Relaxed structures from a DFT study of Y on Au's site at the top of the slip by 1/6[11-2] on (111) in Au (Fm-3m)

They can include metastable forms and reference structures, such as a clean host or a free molecule. Learned potentials proposed many of the starting structures, and made any amorphous part.

A guest at one site (Au107Y), relaxed in r2SCAN with the slip held:
108
Lattice="8.7494 -5.0515 0 0 10.1029 0 0.802 0.4631 21.5242" pbc="T T T"
Au 5.843 -1.688 1.12
Au 8.751 -1.681 1.131
Au 1.457 0.841 1.136
Au 4.375 0.839 1.129
Au 7.292 0.842 1.128
Au 2.914 3.369 1.129
Au 5.822 3.362 1.116
Au 8.747 3.369 1.133
Au 1.459 5.904 1.12
Au 4.375 5.894 1.128
Au 7.291 5.891 1.133
Au 2.92 8.419 1.131
Au 8.75 -3.37 3.509
Au 4.392 -0.853 3.49
Au 7.304 -0.845 3.509
Au 2.91 1.68 3.504
Au 5.826 1.676 3.5
Au 8.752 1.693 3.51
Au 1.457 4.231 3.49
Au 4.364 4.207 3.5
Au 7.272 4.199 3.49
Au 2.92 6.748 3.509
Au 5.842 6.733 3.51
Au 1.456 9.263 3.509
Au 7.313 -2.531 5.902
Au 2.925 -0.009 5.891
Au 5.85 -0.022 5.874
Au 8.759 0.017 5.891
Au 1.455 2.538 5.891
Au 4.357 2.516 5.877
Au 7.268 2.515 5.872
Au 5.812 5.037 5.872
Au 8.741 5.047 5.892
Au 2.906 5.077 5.874
Au 1.464 7.598 5.902
Au 4.394 7.577 5.891
Au 5.848 -1.692 8.295
Au 8.751 -1.656 8.323
Au 4.426 0.825 8.259
Au 7.294 0.835 8.281
Au 8.716 3.328 8.269
Au 2.927 3.42 8.259
Au 5.816 3.358 8.269
Au 1.458 5.911 8.295
Au 4.37 5.9 8.281
Au 7.24 5.884 8.269
Au 2.942 8.406 8.323
Y 1.458 0.842 8.385
Au 3.635 2.099 10.686
Au 6.619 2.17 10.733
Au 5.189 4.647 10.733
Au 8.166 4.715 10.704
Au 6.64 -2.902 10.763
Au 5.182 -0.383 10.757
Au 8.064 -0.327 10.769
Au 2.259 4.679 10.757
Au 3.748 7.147 10.769
Au 0.807 7.201 10.763
Au 2.311 -0.465 10.86
Au 0.753 2.233 10.86
Au 6.631 0.487 13.148
Au 5.175 2.988 13.101
Au 8.096 2.998 13.126
Au 3.737 5.499 13.148
Au 6.644 5.513 13.126
Au 5.167 -2.056 13.151
Au 8.051 -2.034 13.21
Au 0.8 0.462 13.164
Au 3.728 0.475 13.168
Au 2.275 2.991 13.168
Au 0.803 5.503 13.151
Au 2.264 7.989 13.21
Au 8.086 -3.749 15.531
Au 3.716 -1.219 15.538
Au 2.257 1.303 15.53
Au 5.182 1.322 15.524
Au 8.098 1.307 15.526
Au 0.803 3.827 15.538
Au 3.736 3.827 15.524
Au 6.637 3.832 15.505
Au 5.181 6.359 15.526
Au 0.796 8.878 15.531
Au 6.615 -1.205 15.552
Au 2.264 6.331 15.552
Au 6.634 -2.902 17.906
Au 2.257 -0.378 17.903
Au 5.17 -0.372 17.911
Au 8.093 -0.377 17.91
Au 0.801 2.144 17.903
Au 3.716 2.146 17.899
Au 6.637 2.153 17.898
Au 2.263 4.663 17.911
Au 5.183 4.671 17.898
Au 8.093 4.673 17.899
Au 0.804 7.196 17.906
Au 3.72 7.197 17.91
Au 5.179 -2.06 20.28
Au 8.098 -2.067 20.278
Au 0.8 0.462 20.283
Au 3.714 0.465 20.285
Au 6.636 0.465 20.276
Au 2.26 2.984 20.285
Au 5.173 2.987 20.272
Au 8.092 2.99 20.276
Au 0.805 5.515 20.28
Au 3.72 5.514 20.276
Au 6.635 5.513 20.276
Au 2.259 8.046 20.278

A guest at one site (Au107Y), relaxed in r2SCAN with the slip held:
108
Lattice="8.7494 -5.0515 0 0 10.1029 0 0.802 0.4631 21.5242" pbc="T T T"
Au 5.836 -1.672 1.128
Au 8.759 -1.692 1.127
Au 1.432 0.827 1.101
Au 4.374 0.843 1.119
Au 7.318 0.826 1.1
Au 2.918 3.367 1.119
Au 5.829 3.366 1.117
Au 8.742 3.36 1.128
Au 1.47 5.89 1.128
Au 4.374 5.924 1.1
Au 7.28 5.891 1.128
Au 2.914 8.431 1.127
Au 8.734 -3.383 3.503
Au 4.375 -0.822 3.516
Au 7.312 -0.848 3.504
Au 2.897 1.672 3.489
Au 5.855 1.67 3.485
Au 8.765 1.668 3.503
Au 1.475 4.2 3.516
Au 4.374 4.235 3.485
Au 7.272 4.199 3.513
Au 2.922 6.757 3.504
Au 5.827 6.756 3.503
Au 1.438 9.255 3.503
Au 7.289 -2.522 5.898
Au 2.901 -0.026 5.902
Au 5.844 -0.027 5.908
Au 8.746 0.002 5.904
Au 1.428 2.525 5.902
Y 4.382 2.53 5.928
Au 7.325 2.525 5.902
Au 2.898 5.074 5.908
Au 5.849 5.081 5.902
Au 8.75 5.052 5.897
Au 1.46 7.573 5.898
Au 4.374 7.573 5.904
Au 5.821 -1.702 8.316
Au 8.726 -1.662 8.3
Au 1.469 0.848 8.295
Au 4.357 0.811 8.346
Au 7.262 0.857 8.304
Au 2.881 3.368 8.346
Au 5.89 3.401 8.339
Au 8.786 3.379 8.297
Au 1.437 5.892 8.316
Au 4.373 5.861 8.304
Au 7.32 5.92 8.297
Au 2.923 8.388 8.3
Au 2.266 -0.379 10.75
Au 0.805 2.152 10.75
Au 8.087 4.669 10.745
Au 6.644 -2.914 10.762
Au 5.193 -0.404 10.797
Au 8.097 -0.374 10.754
Au 3.716 2.146 10.774
Au 6.631 2.133 10.781
Au 2.247 4.7 10.797
Au 5.162 4.676 10.781
Au 0.798 7.211 10.762
Au 3.724 7.2 10.754
Au 8.095 -2.063 13.146
Au 0.802 0.463 13.131
Au 3.718 0.461 13.146
Au 2.258 2.99 13.146
Au 5.177 2.989 13.148
Au 8.095 2.996 13.146
Au 6.642 5.513 13.146
Au 2.261 8.042 13.146
Au 5.18 -2.078 13.161
Au 6.638 0.457 13.159
Au 0.79 5.525 13.161
Au 3.714 5.52 13.159
Au 8.099 -3.748 15.52
Au 3.72 -1.222 15.52
Au 6.635 -1.223 15.53
Au 2.26 1.305 15.513
Au 5.174 1.308 15.52
Au 8.088 1.309 15.529
Au 0.802 3.832 15.52
Au 3.72 3.827 15.52
Au 6.634 3.83 15.519
Au 5.178 6.35 15.529
Au 2.258 6.358 15.53
Au 0.803 8.888 15.52
Au 6.636 -2.906 17.895
Au 2.259 -0.377 17.894
Au 5.176 -0.372 17.893
Au 8.097 -0.378 17.896
Au 0.803 2.145 17.894
Au 3.717 2.146 17.897
Au 6.632 2.148 17.903
Au 2.265 4.668 17.893
Au 5.176 4.669 17.903
Au 8.088 4.67 17.892
Au 0.802 7.199 17.895
Au 3.721 7.201 17.896
Au 8.093 -2.063 20.271
Au 5.177 -2.048 20.26
Au 0.788 0.455 20.259
Au 3.715 0.465 20.272
Au 6.638 0.463 20.271
Au 2.26 2.985 20.272
Au 5.176 2.988 20.273
Au 8.095 2.987 20.273
Au 0.815 5.507 20.26
Au 3.72 5.518 20.271
Au 6.634 5.517 20.273
Au 2.26 8.041 20.271

A guest at one site (Au107Y), relaxed in r2SCAN with the slip held:
108
Lattice="8.7494 -5.0515 0 0 10.1029 0 0.802 0.4631 21.5242" pbc="T T T"
Au 5.853 -1.691 1.122
Au 8.766 -1.693 1.133
Au 1.435 0.828 1.097
Au 4.399 0.828 1.097
Au 7.307 0.827 1.123
Au 2.917 3.396 1.097
Au 5.816 3.358 1.132
Au 8.729 3.361 1.123
Au 1.462 5.914 1.122
Au 4.37 5.914 1.123
Au 7.276 5.879 1.123
Au 2.916 8.438 1.133
Au 8.717 -3.368 3.521
Au 4.39 -0.868 3.522
Au 7.291 -0.842 3.521
Y 2.916 1.684 3.526
Au 5.866 1.684 3.52
Au 8.75 1.683 3.52
Au 1.443 4.236 3.522
Au 4.392 4.237 3.52
Au 7.292 4.21 3.52
Au 2.917 6.735 3.521
Au 5.832 6.737 3.52
Au 1.442 9.233 3.521
Au 7.274 -2.511 5.919
Au 2.917 -0.031 5.947
Au 5.816 0.01 5.91
Au 8.727 0.007 5.921
Au 1.432 2.542 5.947
Au 4.401 2.541 5.947
Au 7.308 2.54 5.918
Au 2.916 5.032 5.91
Au 5.854 5.058 5.918
Au 8.768 5.062 5.91
Au 1.463 7.555 5.919
Au 4.369 7.554 5.921
Au 5.817 -1.681 8.304
Au 8.717 -1.671 8.337
Au 1.464 0.845 8.318
Au 4.374 0.844 8.316
Au 7.282 0.849 8.308
Au 2.918 3.366 8.316
Au 5.869 3.388 8.334
Au 8.763 3.37 8.3
Au 1.453 5.878 8.304
Au 4.376 5.881 8.308
Au 7.3 5.904 8.3
Au 2.911 8.385 8.337
Au 6.64 -2.903 10.757
Au 2.26 -0.379 10.759
Au 5.173 -0.385 10.758
Au 8.088 -0.366 10.774
Au 0.802 2.147 10.759
Au 3.722 2.149 10.756
Au 6.637 2.143 10.766
Au 2.253 4.673 10.758
Au 5.174 4.677 10.766
Au 8.09 4.671 10.75
Au 0.806 7.202 10.757
Au 3.727 7.187 10.774
Au 5.178 -2.064 13.146
Au 8.094 -2.061 13.14
Au 0.802 0.463 13.134
Au 3.718 0.467 13.136
Au 6.629 0.464 13.147
Au 2.263 2.987 13.136
Au 5.175 2.988 13.14
Au 8.094 2.992 13.142
Au 0.801 5.516 13.146
Au 3.716 5.509 13.147
Au 6.638 5.514 13.142
Au 2.262 8.04 13.14
Au 8.095 -3.748 15.513
Au 3.717 -1.214 15.511
Au 6.638 -1.22 15.515
Au 2.259 1.304 15.514
Au 5.174 1.306 15.521
Au 8.093 1.305 15.514
Au 0.807 3.826 15.511
Au 3.718 3.828 15.521
Au 6.63 3.828 15.511
Au 2.262 6.359 15.515
Au 5.177 6.356 15.514
Au 0.801 8.884 15.513
Au 6.635 -2.905 17.888
Au 2.257 -0.377 17.89
Au 5.18 -0.38 17.889
Au 8.107 -0.386 17.877
Au 0.802 2.143 17.89
Au 3.718 2.146 17.89
Au 6.637 2.144 17.891
Au 2.261 4.676 17.889
Au 5.176 4.676 17.891
Au 8.079 4.665 17.877
Au 0.801 7.199 17.888
Au 3.719 7.214 17.877
Au 0.775 0.447 20.24
Au 6.662 0.446 20.24
Au 3.718 5.547 20.24
Au 5.18 -2.052 20.27
Au 8.102 -2.071 20.269
Au 3.719 0.464 20.258
Au 2.261 2.989 20.258
Au 5.174 2.987 20.258
Au 8.086 2.981 20.271
Au 0.813 5.512 20.27
Au 6.624 5.512 20.271
Au 2.257 8.052 20.269

A guest at one site (Au107Y), relaxed in r2SCAN with the slip held:
108
Lattice="8.7494 -5.0515 0 0 10.1029 0 0.802 0.4631 21.5242" pbc="T T T"
Au 5.833 -1.684 1.14
Au 8.734 -1.658 1.14
Y 1.458 0.842 1.14
Au 4.407 0.842 1.14
Au 7.292 0.841 1.14
Au 8.733 3.34 1.14
Au 2.933 3.395 1.14
Au 5.833 3.368 1.139
Au 1.458 5.893 1.14
Au 4.374 5.894 1.14
Au 7.259 5.893 1.14
Au 2.931 8.393 1.14
Au 4.359 -0.832 3.527
Au 7.27 -0.835 3.538
Au 5.849 1.698 3.537
Au 8.754 1.663 3.538
Au 1.459 4.191 3.527
Au 4.395 4.216 3.537
Au 7.307 4.219 3.529
Au 2.912 6.714 3.538
Au 5.818 6.75 3.538
Au 8.724 -3.354 3.565
Au 2.941 1.698 3.565
Au 1.457 9.232 3.565
Au 7.264 -2.509 5.944
Au 2.916 0 5.926
Au 5.824 0.008 5.916
Au 8.745 -0.01 5.914
Au 1.458 2.526 5.926
Au 4.403 2.542 5.944
Au 7.302 2.528 5.914
Au 2.919 5.04 5.916
Au 5.84 5.059 5.914
Au 8.752 5.053 5.928
Au 1.459 7.545 5.944
Au 4.364 7.579 5.914
Au 5.818 -1.679 8.315
Au 8.746 -1.683 8.304
Au 1.459 0.842 8.302
Au 4.376 0.846 8.304
Au 7.289 0.842 8.306
Au 2.92 3.367 8.304
Au 5.85 3.377 8.316
Au 8.754 3.364 8.303
Au 1.455 5.878 8.315
Au 4.374 5.891 8.306
Au 7.29 5.899 8.303
Au 2.915 8.416 8.304
Au 2.259 -0.375 10.746
Au 0.805 2.144 10.746
Au 3.717 2.146 10.749
Au 8.093 4.673 10.746
Au 6.635 -2.903 10.752
Au 5.173 -0.375 10.756
Au 8.093 -0.381 10.752
Au 6.636 2.148 10.756
Au 2.262 4.668 10.756
Au 5.178 4.673 10.756
Au 0.803 7.197 10.752
Au 3.716 7.199 10.752
Au 5.179 -2.061 13.132
Au 8.099 -2.067 13.129
Au 0.801 0.462 13.132
Au 3.716 0.464 13.139
Au 6.635 0.462 13.132
Au 2.26 2.986 13.139
Au 5.171 2.986 13.131
Au 8.092 2.99 13.133
Au 0.804 5.516 13.132
Au 3.718 5.516 13.132
Au 6.636 5.513 13.133
Au 2.259 8.047 13.129
Au 8.093 -3.75 15.508
Au 3.722 -1.221 15.506
Au 6.648 -1.228 15.496
Au 2.26 1.305 15.507
Au 5.179 1.302 15.51
Au 8.093 1.305 15.507
Au 0.803 3.834 15.506
Au 3.717 3.834 15.51
Au 6.621 3.823 15.496
Au 2.26 6.372 15.496
Au 5.176 6.356 15.507
Au 0.799 8.884 15.508
Au 6.643 -2.913 17.888
Au 2.261 -0.378 17.877
Au 5.204 -0.396 17.858
Au 8.104 -0.382 17.889
Au 0.803 2.147 17.877
Au 3.716 2.145 17.876
Au 6.628 2.139 17.89
Au 2.259 4.705 17.858
Au 5.167 4.67 17.89
Au 8.066 4.657 17.859
Au 0.799 7.209 17.888
Au 3.722 7.209 17.889
Au 0.778 0.449 20.239
Au 3.743 0.449 20.239
Au 2.26 3.017 20.239
Au 5.197 -2.07 20.265
Au 8.109 -2.072 20.276
Au 6.65 0.449 20.265
Au 5.16 2.979 20.275
Au 8.073 2.982 20.267
Au 0.806 5.536 20.265
Au 3.714 5.535 20.265
Au 6.619 5.5 20.267
Au 2.26 8.059 20.276

A guest at one site (Au107Y), relaxed in r2SCAN with the slip held:
108
Lattice="8.7494 -5.0515 0 0 10.1029 0 0.802 0.4631 21.5242" pbc="T T T"
Au 8.75 -1.702 1.146
Au 5.849 3.377 1.147
Au 2.901 8.429 1.146
Au 5.812 -1.677 1.156
Au 7.296 0.821 1.156
Au 1.482 0.856 1.183
Au 4.39 0.856 1.155
Au 8.749 3.339 1.183
Au 2.936 3.374 1.155
Au 1.454 5.872 1.156
Au 4.359 5.908 1.156
Au 7.266 5.907 1.183
Au 8.749 -3.368 3.545
Au 7.288 -0.853 3.533
Au 4.367 -0.834 3.534
Au 5.843 1.686 3.532
Au 1.461 4.199 3.534
Au 4.382 4.217 3.532
Au 7.293 4.211 3.546
Au 2.906 6.738 3.533
Au 1.457 9.261 3.545
Au 2.944 1.7 3.562
Au 8.75 1.652 3.563
Au 5.806 6.752 3.563
Au 7.288 -2.526 5.915
Au 2.917 0.004 5.913
Au 5.834 0 5.915
Au 8.749 -0.015 5.926
Au 1.462 2.524 5.913
Au 4.388 2.533 5.926
Au 7.292 2.522 5.912
Au 2.917 5.052 5.915
Au 5.83 5.054 5.912
Au 8.75 5.052 5.914
Au 1.457 7.575 5.915
Au 4.362 7.585 5.926
Au 5.831 -1.685 8.297
Au 8.749 -1.69 8.301
Au 1.46 0.843 8.296
Au 4.375 0.843 8.296
Au 7.293 0.841 8.3
Au 2.917 3.367 8.296
Au 5.838 3.37 8.299
Au 8.748 3.371 8.291
Au 1.456 5.892 8.297
Au 4.375 5.895 8.3
Au 7.293 5.891 8.291
Au 2.911 8.422 8.301
Au 6.641 -2.908 10.739
Au 2.258 -0.377 10.749
Au 5.176 -0.381 10.74
Au 8.096 -0.378 10.743
Au 0.803 2.144 10.749
Au 3.714 2.144 10.741
Au 6.634 2.147 10.744
Au 2.259 4.673 10.74
Au 5.177 4.672 10.744
Au 8.091 4.671 10.744
Au 0.802 7.205 10.739
Au 3.721 7.2 10.743
Au 5.19 -2.07 13.114
Au 8.095 -2.06 13.125
Au 0.801 0.463 13.126
Au 3.721 0.461 13.128
Au 6.634 0.462 13.125
Au 2.26 2.992 13.128
Au 5.164 2.981 13.114
Au 8.09 2.99 13.127
Au 0.802 5.529 13.114
Au 3.718 5.514 13.125
Au 6.634 5.511 13.127
Au 2.263 8.04 13.125
Au 8.094 -3.746 15.495
Au 3.746 -1.237 15.477
Au 6.646 -1.224 15.507
Au 2.258 1.304 15.494
Au 5.17 1.297 15.508
Au 8.09 1.316 15.506
Au 3.708 3.829 15.508
Au 6.608 3.815 15.478
Au 0.801 3.862 15.477
Au 5.185 6.348 15.506
Au 2.263 6.367 15.507
Au 0.803 8.883 15.495
Au 6.651 -2.914 17.894
Au 2.285 -0.393 17.857
Au 5.192 -0.393 17.883
Au 8.098 -0.358 17.884
Au 3.702 2.138 17.893
Au 6.615 2.14 17.885
Au 0.802 2.176 17.857
Au 2.255 4.693 17.883
Au 5.161 4.659 17.885
Au 8.069 4.659 17.857
Au 0.801 7.217 17.894
Au 3.739 7.192 17.884
Au 5.177 -2.063 20.282
Au 8.078 -2.036 20.282
Y 0.802 0.463 20.282
Au 3.751 0.463 20.282
Au 6.636 0.462 20.282
Au 2.277 3.017 20.282
Au 5.177 2.989 20.282
Au 8.077 2.961 20.283
Au 0.802 5.515 20.282
Au 3.718 5.516 20.282
Au 6.603 5.514 20.283
Au 2.275 8.014 20.282
